Relaxed surfaces of Cd2RhFe3O8 (R-3m)

Miller indices refer to the conventional cell with roughly a = 6.2 Å, c = 15.1 Å. A slab's termination, or an adsorbate's site, needn't be the most stable one. Unless it was free, the lattice is the bulk crystal's, which may come from another functional.

A (01-12) slab with OH added as an adsorbate (8 Cd, 12 Fe, 1 H, 33 O and 4 Rh atoms, net moment 1 μB), relaxed in r2SCAN+U with the first 15 atoms held:
58
Lattice="8.7559 0 0 0.0458 8.7558 0 0 0 23.1045" pbc="T T F"
Cd 1.056 1.206 6.496
O 6.469 1.937 6.848
O 4.565 0.305 6.917
O 0.324 4.551 6.893
O 1.972 6.437 6.861
O 2.49 2.489 6.961
Fe 4.586 2.276 7.107
O 4.274 4.235 7.143
Fe 2.311 4.557 7.114
Fe 8.769 6.437 7.104
O 8.586 8.545 7.056
Fe 6.489 8.722 7.119
O 6.817 6.767 7.167
Cd 7.64 3.356 7.924
Cd 3.368 7.644 7.917
O 4.247 2.38 9.046
Rh 0.037 0.021 9.132
O 2.382 4.262 9.071
Fe 6.59 6.549 9.125
O 8.653 6.722 9.089
O 6.786 8.59 9.084
O 2.097 0.223 9.238
O 0.228 2.093 9.215
Fe 2.253 2.234 9.213
Rh 4.42 4.415 9.181
O 6.481 4.547 9.328
O 4.576 6.471 9.319
Cd 5.514 1.142 10.244
Cd 1.222 5.569 10.351
O 0.244 0.23 11.137
O 2.115 2.122 11.187
Fe 0.098 2.229 11.298
Fe 6.525 4.395 11.326
O 4.541 4.548 11.262
O 6.461 6.418 11.253
Fe 4.411 6.552 11.323
Fe 2.241 0.059 11.408
O 6.821 2.377 11.368
O 8.61 4.292 11.482
O 2.448 6.829 11.514
O 4.338 8.624 11.47
Cd 7.839 7.765 12.337
Cd 3.225 3.347 12.648
Fe 6.596 2.123 13.313
O 8.679 2.435 13.272
O 2.434 8.709 13.34
Rh 4.44 0.105 13.409
O 6.707 4.149 13.399
Rh 8.762 4.398 13.433
O 4.384 6.754 13.385
O 4.681 2.063 13.532
O 1.896 4.82 13.478
O 6.46 0.211 13.604
Fe 2.418 6.728 13.732
O 8.381 6.269 13.849
Cd 6.236 6.18 14.162
O 2.363 6.85 15.571
H 2.125 7.726 15.891

A (01-12) slab with OH added as an adsorbate (8 Cd, 12 Fe, 1 H, 33 O and 4 Rh atoms, net moment 1 μB), relaxed in r2SCAN+U with the first 15 atoms held:
58
Lattice="8.7559 0 0 0.0458 8.7558 0 0 0 23.1045" pbc="T T F"
Cd 1.056 1.206 6.496
O 6.469 1.937 6.848
O 4.565 0.305 6.917
O 0.324 4.551 6.893
O 1.972 6.437 6.861
O 2.49 2.489 6.961
Fe 4.586 2.276 7.107
O 4.274 4.235 7.143
Fe 2.311 4.557 7.114
Fe 8.769 6.437 7.104
O 8.586 8.545 7.056
Fe 6.489 8.722 7.119
O 6.817 6.767 7.167
Cd 7.64 3.356 7.924
Cd 3.368 7.644 7.917
O 4.247 2.38 9.046
Rh 0.042 0.024 9.131
O 2.382 4.262 9.071
Fe 6.589 6.548 9.124
O 8.654 6.723 9.089
O 6.788 8.59 9.084
O 0.236 2.094 9.212
Fe 2.253 2.234 9.214
Rh 4.419 4.416 9.182
O 2.104 0.217 9.251
O 6.478 4.548 9.329
O 4.57 6.472 9.325
Cd 5.509 1.137 10.245
Cd 1.221 5.567 10.345
O 0.252 0.239 11.131
O 2.124 2.125 11.194
Fe 0.103 2.242 11.309
Fe 6.526 4.388 11.333
O 4.538 4.548 11.263
O 6.46 6.418 11.256
Fe 4.423 6.547 11.328
Fe 2.242 0.077 11.411
O 6.82 2.373 11.36
O 8.608 4.292 11.472
O 4.33 8.61 11.464
O 2.425 6.815 11.561
Cd 7.842 7.776 12.317
Cd 3.249 3.336 12.664
Fe 6.631 2.112 13.311
O 8.654 2.407 13.273
O 2.454 8.705 13.344
Rh 4.443 0.098 13.404
O 6.699 4.149 13.392
Rh 8.755 4.409 13.422
O 4.378 6.748 13.387
O 4.704 2.051 13.528
O 1.9 4.788 13.497
O 6.459 0.195 13.604
Fe 2.382 6.697 13.653
O 8.421 6.291 13.818
Cd 6.26 6.191 14.138
O 2.234 6.849 15.477
H 1.966 7.739 15.73

A (01-12) slab with O added as an adsorbate (8 Cd, 12 Fe, 33 O and 4 Rh atoms, net moment 2 μB), relaxed in r2SCAN+U with the first 15 atoms held:
57
Lattice="8.7559 0 0 0.0458 8.7558 0 0 0 23.1045" pbc="T T F"
Cd 1.056 1.206 6.496
O 6.469 1.937 6.848
O 4.565 0.305 6.917
O 0.324 4.551 6.893
O 1.972 6.437 6.861
O 2.49 2.489 6.961
Fe 4.586 2.276 7.107
O 4.274 4.235 7.143
Fe 2.311 4.557 7.114
Fe 8.769 6.437 7.104
O 8.586 8.545 7.056
Fe 6.489 8.722 7.119
O 6.817 6.767 7.167
Cd 7.64 3.356 7.924
Cd 3.368 7.644 7.917
O 4.243 2.379 9.045
Rh 0.049 0.03 9.127
O 2.381 4.264 9.073
Fe 6.575 6.545 9.12
O 8.648 6.729 9.087
O 6.794 8.593 9.085
O 0.246 2.096 9.212
Fe 2.249 2.242 9.226
Rh 4.417 4.415 9.182
O 2.116 0.214 9.266
O 6.475 4.548 9.325
O 4.557 6.471 9.339
Cd 5.509 1.139 10.242
Cd 1.207 5.565 10.329
O 0.275 0.26 11.117
O 2.143 2.125 11.216
Fe 6.532 4.373 11.33
O 4.536 4.541 11.259
O 6.453 6.41 11.253
Fe 2.252 0.097 11.39
Fe 0.111 2.254 11.355
O 6.807 2.366 11.373
O 8.607 4.279 11.447
Fe 4.415 6.529 11.359
O 4.325 8.602 11.458
O 2.383 6.807 11.596
Cd 7.828 7.802 12.243
Cd 3.287 3.333 12.693
Fe 6.649 2.097 13.333
O 8.623 2.35 13.284
O 2.48 8.681 13.345
Rh 4.426 0.06 13.403
O 6.715 4.181 13.383
Rh 8.769 4.405 13.396
O 4.38 6.751 13.372
O 4.718 2.017 13.544
O 6.437 0.143 13.592
O 1.946 4.765 13.55
Fe 2.191 6.669 13.593
O 8.637 6.362 13.692
Cd 6.356 6.255 14.058
O 2.263 7.079 15.317

A (01-12) slab with O added as an adsorbate (8 Cd, 12 Fe, 33 O and 4 Rh atoms, net moment 4 μB), relaxed in r2SCAN+U with the first 15 atoms held:
57
Lattice="8.7559 0 0 0.0458 8.7558 0 0 0 23.1045" pbc="T T F"
Cd 1.056 1.206 6.496
O 6.469 1.937 6.848
O 4.565 0.305 6.917
O 0.324 4.551 6.893
O 1.972 6.437 6.861
O 2.49 2.489 6.961
Fe 4.586 2.276 7.107
O 4.274 4.235 7.143
Fe 2.311 4.557 7.114
Fe 8.769 6.437 7.104
O 8.586 8.545 7.056
Fe 6.489 8.722 7.119
O 6.817 6.767 7.167
Cd 7.64 3.356 7.924
Cd 3.368 7.644 7.917
O 4.248 2.38 9.046
Rh 0.041 0.023 9.131
O 2.383 4.262 9.071
Fe 6.594 6.55 9.126
O 8.656 6.721 9.092
O 6.788 8.59 9.085
O 2.102 0.22 9.242
O 0.234 2.093 9.21
Fe 2.255 2.235 9.217
Rh 4.421 4.415 9.179
O 6.48 4.551 9.331
O 4.575 6.472 9.317
Cd 5.515 1.142 10.247
Cd 1.224 5.561 10.356
O 0.249 0.24 11.133
O 2.12 2.121 11.198
Fe 0.098 2.242 11.303
Fe 6.523 4.394 11.335
O 4.54 4.55 11.257
O 6.45 6.421 11.274
Fe 4.402 6.55 11.312
Fe 2.243 0.074 11.4
O 6.819 2.377 11.371
O 8.601 4.286 11.461
O 2.428 6.828 11.541
O 4.334 8.617 11.459
Cd 7.845 7.781 12.332
Cd 3.257 3.342 12.656
Fe 6.624 2.117 13.32
O 8.659 2.435 13.275
O 2.461 8.647 13.335
Rh 4.441 0.088 13.4
O 6.692 4.156 13.4
Rh 8.762 4.427 13.408
O 1.894 4.836 13.371
O 4.328 6.752 13.37
O 4.702 2.047 13.521
O 6.462 0.205 13.606
Fe 2.389 6.729 13.628
O 8.382 6.28 13.828
Cd 6.213 6.185 14.133
O 2.329 6.765 15.227

A (01-12) slab with O added as an adsorbate (8 Cd, 12 Fe, 33 O and 4 Rh atoms), relaxed in r2SCAN+U with the first 15 atoms held:
57
Lattice="8.7559 0 0 0.0458 8.7558 0 0 0 23.1045" pbc="T T F"
Cd 1.056 1.206 6.496
O 6.469 1.937 6.848
O 4.565 0.305 6.917
O 0.324 4.551 6.893
O 1.972 6.437 6.861
O 2.49 2.489 6.961
Fe 4.586 2.276 7.107
O 4.274 4.235 7.143
Fe 2.311 4.557 7.114
Fe 8.769 6.437 7.104
O 8.586 8.545 7.056
Fe 6.489 8.722 7.119
O 6.817 6.767 7.167
Cd 7.64 3.356 7.924
Cd 3.368 7.644 7.917
O 4.244 2.383 9.05
Rh 0.042 0.018 9.134
O 2.373 4.259 9.068
Fe 6.59 6.548 9.127
O 8.661 6.719 9.089
O 6.792 8.589 9.084
O 2.105 0.226 9.244
O 0.228 2.089 9.217
Fe 2.249 2.236 9.219
Rh 4.411 4.418 9.176
O 6.464 4.543 9.32
O 4.575 6.472 9.317
Cd 5.526 1.153 10.237
Cd 1.248 5.577 10.354
O 0.254 0.22 11.137
O 2.092 2.142 11.203
O 4.522 4.55 11.248
O 6.47 6.423 11.245
Fe 0.101 2.227 11.309
Fe 6.488 4.391 11.322
Fe 4.421 6.556 11.332
Fe 2.251 0.087 11.413
O 6.866 2.365 11.362
O 8.552 4.342 11.436
O 2.448 6.845 11.529
O 4.341 8.638 11.451
Cd 7.828 7.78 12.343
Cd 3.219 3.357 12.714
Fe 6.605 2.118 13.313
O 8.687 2.453 13.268
Rh 8.682 4.432 13.343
O 1.866 4.859 13.33
O 4.402 6.755 13.348
O 2.462 8.659 13.342
Rh 4.445 0.078 13.393
O 6.646 4.14 13.376
O 4.688 2.047 13.475
O 6.464 0.211 13.609
Fe 2.358 6.704 13.627
O 8.411 6.267 13.852
Cd 6.236 6.178 14.172
O 2.386 6.721 15.254

A (01-12) slab with O added as an adsorbate (8 Cd, 12 Fe, 33 O and 4 Rh atoms, net moment 2 μB), relaxed in r2SCAN+U with the first 15 atoms held:
57
Lattice="8.7559 0 0 0.0458 8.7558 0 0 0 23.1045" pbc="T T F"
Cd 1.056 1.206 6.496
O 6.469 1.937 6.848
O 4.565 0.305 6.917
O 0.324 4.551 6.893
O 1.972 6.437 6.861
O 2.49 2.489 6.961
Fe 4.586 2.276 7.107
O 4.274 4.235 7.143
Fe 2.311 4.557 7.114
Fe 8.769 6.437 7.104
O 8.586 8.545 7.056
Fe 6.489 8.722 7.119
O 6.817 6.767 7.167
Cd 7.64 3.356 7.924
Cd 3.368 7.644 7.917
O 4.242 2.379 9.045
Rh 0.044 0.025 9.131
O 2.38 4.263 9.074
Fe 6.589 6.547 9.123
O 8.653 6.724 9.088
O 6.791 8.591 9.083
O 0.243 2.092 9.212
Fe 2.247 2.242 9.223
Rh 4.416 4.415 9.182
O 2.111 0.213 9.266
O 6.474 4.549 9.326
O 4.566 6.472 9.326
Cd 5.508 1.136 10.242
Cd 1.204 5.555 10.341
O 0.259 0.243 11.126
O 2.132 2.123 11.211
Fe 0.1 2.249 11.349
Fe 6.527 4.381 11.332
O 4.531 4.549 11.261
O 6.463 6.42 11.253
Fe 4.439 6.542 11.328
Fe 2.244 0.094 11.384
O 6.806 2.375 11.357
O 8.6 4.285 11.466
O 4.321 8.601 11.455
O 2.398 6.813 11.571
Cd 7.852 7.788 12.317
Cd 3.253 3.35 12.687
Fe 6.637 2.107 13.318
O 8.627 2.362 13.271
O 2.466 8.669 13.342
Rh 4.429 0.08 13.396
O 6.683 4.152 13.389
Rh 8.724 4.419 13.419
O 4.366 6.739 13.369
O 4.694 2.032 13.522
O 1.904 4.813 13.516
O 6.433 0.18 13.589
Fe 2.324 6.676 13.572
O 8.453 6.316 13.815
Cd 6.277 6.215 14.121
O 2.241 7.074 15.288

A (01-12) slab with O added as an adsorbate (8 Cd, 12 Fe, 33 O and 4 Rh atoms), relaxed in r2SCAN+U with the first 15 atoms held:
57
Lattice="8.7559 0 0 0.0458 8.7558 0 0 0 23.1045" pbc="T T F"
Cd 1.056 1.206 6.496
O 6.469 1.937 6.848
O 4.565 0.305 6.917
O 0.324 4.551 6.893
O 1.972 6.437 6.861
O 2.49 2.489 6.961
Fe 4.586 2.276 7.107
O 4.274 4.235 7.143
Fe 2.311 4.557 7.114
Fe 8.769 6.437 7.104
O 8.586 8.545 7.056
Fe 6.489 8.722 7.119
O 6.817 6.767 7.167
Cd 7.64 3.356 7.924
Cd 3.368 7.644 7.917
O 4.242 2.382 9.045
Rh 0.039 0.02 9.134
O 2.377 4.264 9.073
Fe 6.592 6.548 9.125
O 8.661 6.719 9.09
O 6.789 8.59 9.082
O 2.101 0.22 9.248
O 0.229 2.092 9.217
Fe 2.25 2.237 9.217
Rh 4.416 4.418 9.18
O 6.474 4.546 9.322
O 4.572 6.474 9.321
Cd 5.515 1.144 10.236
Cd 1.226 5.567 10.364
O 0.243 0.229 11.139
O 2.112 2.123 11.197
O 6.471 6.421 11.237
Fe 0.088 2.228 11.305
Fe 6.519 4.395 11.323
O 4.538 4.558 11.259
Fe 4.427 6.562 11.328
Fe 2.243 0.08 11.401
O 6.81 2.38 11.368
O 8.597 4.285 11.467
O 4.331 8.634 11.46
O 2.437 6.831 11.552
Cd 7.825 7.774 12.341
Cd 3.238 3.354 12.651
Fe 6.589 2.13 13.318
O 8.664 2.442 13.269
O 2.448 8.67 13.343
Rh 4.434 0.1 13.403
O 6.693 4.16 13.395
Rh 8.741 4.414 13.415
O 1.872 4.847 13.376
O 4.403 6.775 13.351
O 4.674 2.066 13.536
O 6.45 0.222 13.595
Fe 2.369 6.734 13.636
O 8.363 6.269 13.844
Cd 6.218 6.18 14.188
O 2.389 6.768 15.263

A (01-12) slab with O2H added as an adsorbate (8 Cd, 12 Fe, 1 H, 34 O and 4 Rh atoms, net moment 3 μB), relaxed in r2SCAN+U with the first 15 atoms held:
59
Lattice="8.7559 0 0 0.0458 8.7558 0 0 0 23.1045" pbc="T T F"
Cd 1.056 1.206 6.496
O 6.469 1.937 6.848
O 4.565 0.305 6.917
O 0.324 4.551 6.893
O 1.972 6.437 6.861
O 2.49 2.489 6.961
Fe 4.586 2.276 7.107
O 4.274 4.235 7.143
Fe 2.311 4.557 7.114
Fe 8.769 6.437 7.104
O 8.586 8.545 7.056
Fe 6.489 8.722 7.119
O 6.817 6.767 7.167
Cd 7.64 3.356 7.924
Cd 3.368 7.644 7.917
Rh 0.035 0.043 9.132
O 4.243 2.372 9.05
O 2.397 4.254 9.067
Fe 6.595 6.541 9.12
O 8.643 6.736 9.085
O 6.788 8.596 9.084
O 0.232 2.106 9.244
Rh 4.435 4.402 9.18
O 2.105 0.224 9.252
Fe 2.236 2.25 9.25
O 4.583 6.462 9.295
O 6.495 4.545 9.359
Cd 5.524 1.15 10.262
Cd 1.16 5.505 10.299
O 0.251 0.271 11.123
O 2.13 2.119 11.247
Fe 2.256 0.068 11.325
O 4.564 4.529 11.252
O 6.448 6.423 11.293
Fe 4.396 6.538 11.269
Fe 0.104 2.247 11.445
Fe 6.546 4.374 11.393
O 6.786 2.35 11.468
O 8.613 4.26 11.49
O 2.384 6.768 11.478
O 4.335 8.619 11.451
Cd 7.913 7.732 12.286
Cd 3.386 3.282 12.696
O 4.177 6.662 13.275
O 2.357 8.556 13.27
Fe 6.611 1.93 13.397
O 8.522 2.356 13.386
O 6.753 4.327 13.434
Rh 0.09 4.432 13.434
Fe 2.219 6.605 13.474
Rh 4.338 8.658 13.458
O 4.725 1.904 13.631
O 2.059 4.721 13.555
O 0.312 6.419 13.584
O 6.436 8.674 13.675
Cd 6.204 6.309 13.998
O 2.644 6.961 15.327
H 2.827 0.06 15.547
O 3.525 8.098 15.475

A (01-12) slab with O2H added as an adsorbate (8 Cd, 12 Fe, 1 H, 34 O and 4 Rh atoms, net moment 3 μB), relaxed in r2SCAN+U with the first 15 atoms held:
59
Lattice="8.7559 0 0 0.0458 8.7558 0 0 0 23.1045" pbc="T T F"
Cd 1.056 1.206 6.496
O 6.469 1.937 6.848
O 4.565 0.305 6.917
O 0.324 4.551 6.893
O 1.972 6.437 6.861
O 2.49 2.489 6.961
Fe 4.586 2.276 7.107
O 4.274 4.235 7.143
Fe 2.311 4.557 7.114
Fe 8.769 6.437 7.104
O 8.586 8.545 7.056
Fe 6.489 8.722 7.119
O 6.817 6.767 7.167
Cd 7.64 3.356 7.924
Cd 3.368 7.644 7.917
O 4.252 2.374 9.049
Rh 0.035 0.04 9.129
O 2.399 4.251 9.065
Fe 6.59 6.551 9.116
O 8.637 6.735 9.086
O 6.78 8.593 9.089
O 2.099 0.221 9.241
O 0.236 2.104 9.228
Fe 2.247 2.235 9.234
Rh 4.433 4.408 9.179
O 6.494 4.561 9.347
O 4.584 6.468 9.313
Cd 5.51 1.139 10.271
Cd 1.179 5.522 10.298
O 0.247 0.268 11.118
O 2.139 2.112 11.222
O 4.563 4.528 11.253
Fe 4.372 6.521 11.3
Fe 2.23 0.061 11.378
Fe 0.117 2.255 11.391
O 6.8 2.357 11.427
Fe 6.55 4.367 11.352
O 6.428 6.413 11.35
O 8.599 4.279 11.453
O 2.392 6.789 11.472
O 4.313 8.595 11.459
Cd 7.872 7.781 12.308
Cd 3.357 3.276 12.676
O 8.601 2.383 13.325
O 4.179 6.715 13.341
O 2.401 8.564 13.31
Rh 4.388 0.017 13.413
Fe 6.664 2.051 13.383
O 6.763 4.235 13.431
Rh 0.103 4.447 13.39
O 2.057 4.771 13.43
Fe 2.214 6.648 13.49
O 4.76 1.976 13.59
O 0.283 6.461 13.582
O 6.426 0.047 13.665
Cd 6.157 6.207 13.944
O 2.322 6.729 15.304
H 0.553 7.29 15.459
O 1.388 7.631 15.838

A (01-12) slab with O2H added as an adsorbate (8 Cd, 12 Fe, 1 H, 34 O and 4 Rh atoms, net moment 1 μB), relaxed in r2SCAN+U with the first 15 atoms held:
59
Lattice="8.7559 0 0 0.0458 8.7558 0 0 0 23.1045" pbc="T T F"
Cd 1.056 1.206 6.496
O 6.469 1.937 6.848
O 4.565 0.305 6.917
O 0.324 4.551 6.893
O 1.972 6.437 6.861
O 2.49 2.489 6.961
Fe 4.586 2.276 7.107
O 4.274 4.235 7.143
Fe 2.311 4.557 7.114
Fe 8.769 6.437 7.104
O 8.586 8.545 7.056
Fe 6.489 8.722 7.119
O 6.817 6.767 7.167
Cd 7.64 3.356 7.924
Cd 3.368 7.644 7.917
O 4.235 2.382 9.044
Rh 0.038 0.031 9.125
O 2.38 4.275 9.073
Fe 6.589 6.537 9.124
O 8.652 6.725 9.088
O 6.792 8.589 9.085
O 2.106 0.229 9.234
O 0.228 2.095 9.225
Fe 2.232 2.264 9.225
Rh 4.42 4.413 9.183
O 6.477 4.537 9.342
O 4.575 6.471 9.323
Cd 5.513 1.148 10.238
Cd 1.194 5.553 10.354
O 0.266 0.252 11.117
O 2.125 2.133 11.206
Fe 2.268 0.065 11.3
O 4.545 4.536 11.261
O 6.472 6.402 11.264
Fe 4.412 6.543 11.323
Fe 0.108 2.239 11.399
O 6.793 2.352 11.419
Fe 6.537 4.367 11.362
O 8.608 4.264 11.489
O 4.34 8.641 11.455
O 2.415 6.804 11.558
Cd 7.843 7.793 12.268
Cd 3.303 3.312 12.683
O 8.564 2.314 13.335
O 4.383 6.726 13.322
O 2.409 8.713 13.273
Fe 6.592 2.025 13.36
O 6.704 4.187 13.417
Rh 0.025 4.375 13.442
Rh 4.331 8.712 13.469
O 6.355 0.015 13.642
O 4.668 1.929 13.606
O 1.985 4.699 13.643
O 0.044 6.395 13.712
Fe 2.126 6.633 13.663
Cd 6.371 6.257 14.055
O 2.803 7.159 15.46
O 3.734 8.289 15.486
H 3.072 0.261 15.666

A (01-12) slab with O2H added as an adsorbate (8 Cd, 12 Fe, 1 H, 34 O and 4 Rh atoms, net moment 1 μB), relaxed in r2SCAN+U with the first 15 atoms held:
59
Lattice="8.7559 0 0 0.0458 8.7558 0 0 0 23.1045" pbc="T T F"
Cd 1.056 1.206 6.496
O 6.469 1.937 6.848
O 4.565 0.305 6.917
O 0.324 4.551 6.893
O 1.972 6.437 6.861
O 2.49 2.489 6.961
Fe 4.586 2.276 7.107
O 4.274 4.235 7.143
Fe 2.311 4.557 7.114
Fe 8.769 6.437 7.104
O 8.586 8.545 7.056
Fe 6.489 8.722 7.119
O 6.817 6.767 7.167
Cd 7.64 3.356 7.924
Cd 3.368 7.644 7.917
O 4.237 2.382 9.044
Rh 0.041 0.034 9.124
O 2.383 4.27 9.068
Fe 6.591 6.538 9.125
O 8.649 6.727 9.09
O 6.793 8.587 9.083
O 2.106 0.233 9.233
O 0.226 2.097 9.222
Fe 2.232 2.254 9.23
Rh 4.419 4.411 9.181
O 6.475 4.538 9.343
O 4.584 6.468 9.314
Cd 5.521 1.151 10.225
Cd 1.191 5.544 10.348
O 0.266 0.261 11.108
O 2.129 2.144 11.207
Fe 2.263 0.066 11.341
O 4.538 4.528 11.254
O 6.453 6.406 11.285
Fe 4.401 6.531 11.322
Fe 0.117 2.246 11.402
O 6.786 2.35 11.425
Fe 6.532 4.371 11.363
O 8.594 4.265 11.477
O 2.445 6.813 11.482
O 4.365 8.641 11.471
Cd 7.857 7.8 12.272
Cd 3.28 3.324 12.711
O 8.577 2.328 13.33
O 4.337 6.74 13.328
O 2.376 8.697 13.271
Fe 6.62 2.055 13.36
O 6.688 4.182 13.42
Rh 8.773 4.403 13.427
Rh 4.391 8.749 13.443
O 6.388 0.068 13.628
O 4.65 1.937 13.614
O 1.973 4.758 13.583
O 8.78 6.407 13.712
Fe 2.167 6.689 13.652
Cd 6.347 6.267 14.027
H 3.001 0.291 15.497
O 2.854 7.168 15.477
O 3.715 8.341 15.459

A (01-12) slab with O2H added as an adsorbate (8 Cd, 12 Fe, 1 H, 34 O and 4 Rh atoms, net moment 1 μB), relaxed in r2SCAN+U with the first 15 atoms held:
59
Lattice="8.7559 0 0 0.0458 8.7558 0 0 0 23.1045" pbc="T T F"
Cd 1.056 1.206 6.496
O 6.469 1.937 6.848
O 4.565 0.305 6.917
O 0.324 4.551 6.893
O 1.972 6.437 6.861
O 2.49 2.489 6.961
Fe 4.586 2.276 7.107
O 4.274 4.235 7.143
Fe 2.311 4.557 7.114
Fe 8.769 6.437 7.104
O 8.586 8.545 7.056
Fe 6.489 8.722 7.119
O 6.817 6.767 7.167
Cd 7.64 3.356 7.924
Cd 3.368 7.644 7.917
O 4.237 2.381 9.044
Rh 0.038 0.033 9.128
O 2.383 4.267 9.072
Fe 6.587 6.543 9.123
O 8.647 6.728 9.087
O 6.791 8.592 9.086
O 2.107 0.226 9.244
O 0.23 2.097 9.227
Fe 2.234 2.255 9.228
Rh 4.421 4.413 9.182
O 6.479 4.545 9.337
O 4.579 6.473 9.322
Cd 5.515 1.153 10.237
Cd 1.19 5.546 10.339
O 0.255 0.259 11.118
O 2.134 2.118 11.214
Fe 2.253 0.068 11.326
Fe 6.538 4.373 11.346
O 4.546 4.534 11.254
O 6.469 6.405 11.282
Fe 4.402 6.533 11.329
Fe 0.114 2.246 11.407
O 6.79 2.362 11.413
O 8.607 4.266 11.479
O 2.414 6.825 11.505
O 4.364 8.633 11.476
Cd 7.854 7.792 12.285
Cd 3.298 3.318 12.7
O 8.569 2.323 13.332
O 4.332 6.692 13.329
O 2.421 8.694 13.264
Fe 6.599 2.09 13.359
O 6.703 4.182 13.414
Rh 0.028 4.4 13.43
Rh 4.398 8.725 13.451
O 6.346 0.048 13.633
O 4.686 1.963 13.592
O 1.986 4.751 13.578
Fe 2.163 6.678 13.623
O 0.045 6.407 13.716
Cd 6.334 6.241 14.021
O 3.707 8.341 15.442
O 2.771 7.237 15.456
H 3.058 0.335 15.577

A (01-12) slab with O2H added as an adsorbate (8 Cd, 12 Fe, 1 H, 34 O and 4 Rh atoms, net moment 1 μB), relaxed in r2SCAN+U with the first 15 atoms held:
59
Lattice="8.7559 0 0 0.0458 8.7558 0 0 0 23.1045" pbc="T T F"
Cd 1.056 1.206 6.496
O 6.469 1.937 6.848
O 4.565 0.305 6.917
O 0.324 4.551 6.893
O 1.972 6.437 6.861
O 2.49 2.489 6.961
Fe 4.586 2.276 7.107
O 4.274 4.235 7.143
Fe 2.311 4.557 7.114
Fe 8.769 6.437 7.104
O 8.586 8.545 7.056
Fe 6.489 8.722 7.119
O 6.817 6.767 7.167
Cd 7.64 3.356 7.924
Cd 3.368 7.644 7.917
O 4.236 2.382 9.044
Rh 0.038 0.032 9.125
O 2.381 4.274 9.072
Fe 6.589 6.537 9.124
O 8.651 6.726 9.088
O 6.792 8.589 9.085
O 2.105 0.231 9.231
O 0.227 2.096 9.226
Fe 2.232 2.265 9.228
Rh 4.421 4.412 9.183
O 6.478 4.537 9.343
O 4.576 6.47 9.321
Cd 5.516 1.15 10.238
Cd 1.19 5.548 10.352
O 0.266 0.254 11.117
O 2.125 2.133 11.208
Fe 2.269 0.06 11.292
O 4.546 4.534 11.26
O 6.471 6.402 11.265
Fe 4.409 6.541 11.32
Fe 0.11 2.238 11.405
O 6.792 2.35 11.425
Fe 6.538 4.368 11.364
O 8.608 4.262 11.492
O 2.415 6.805 11.543
O 4.341 8.641 11.451
Cd 7.854 7.782 12.267
Cd 3.311 3.305 12.686
O 8.558 2.311 13.342
O 4.368 6.716 13.321
O 2.414 8.703 13.266
Fe 6.595 2.018 13.363
O 6.705 4.194 13.421
Rh 0.028 4.376 13.444
Rh 4.333 8.706 13.466
O 4.675 1.924 13.615
O 1.989 4.696 13.629
O 6.399 8.751 13.643
O 0.055 6.392 13.712
Fe 2.133 6.63 13.665
Cd 6.364 6.262 14.054
O 2.793 7.171 15.467
O 3.774 8.26 15.481
H 3.161 0.249 15.737

A (01-12) slab (8 Cd, 12 Fe, 32 O and 4 Rh atoms), relaxed in r2SCAN+U with the first 15 atoms held:
56
Lattice="8.7559 0 0 0.0458 8.7558 0 0 0 23.1045" pbc="T T F"
Cd 1.056 1.206 6.496
O 6.469 1.937 6.848
O 4.565 0.305 6.917
O 0.324 4.551 6.893
O 1.972 6.437 6.861
O 2.49 2.489 6.961
Fe 4.586 2.276 7.107
O 4.274 4.235 7.143
Fe 2.311 4.557 7.114
Fe 8.769 6.437 7.104
O 8.586 8.545 7.056
Fe 6.489 8.722 7.119
O 6.817 6.767 7.167
Cd 7.64 3.356 7.924
Cd 3.368 7.644 7.917
O 4.251 2.375 9.048
Rh 0.042 0.041 9.127
O 2.398 4.25 9.063
Fe 6.578 6.549 9.116
O 8.633 6.74 9.082
O 6.785 8.593 9.09
O 2.106 0.228 9.243
O 0.239 2.107 9.227
Fe 2.248 2.234 9.231
Rh 4.429 4.41 9.183
O 6.49 4.556 9.343
O 4.579 6.469 9.328
Cd 5.496 1.128 10.262
Cd 1.154 5.506 10.269
O 0.271 0.266 11.112
O 2.144 2.127 11.222
Fe 6.535 4.356 11.346
O 4.545 4.528 11.261
O 6.44 6.407 11.323
Fe 4.398 6.518 11.343
Fe 2.253 0.101 11.403
Fe 0.116 2.252 11.391
O 6.798 2.349 11.401
O 2.392 6.788 11.421
O 8.6 4.27 11.47
O 4.314 8.58 11.475
Cd 7.848 7.817 12.267
Cd 3.317 3.304 12.715
O 8.593 2.337 13.321
O 2.386 8.589 13.346
Rh 4.398 0.023 13.423
Fe 6.637 2.064 13.358
O 6.724 4.195 13.406
Rh 0.04 4.398 13.417
Fe 2.091 6.63 13.363
O 4.242 6.705 13.406
O 6.418 0.071 13.644
O 4.733 1.988 13.589
O 2.006 4.726 13.588
O 0.094 6.418 13.643
Cd 6.283 6.246 13.945
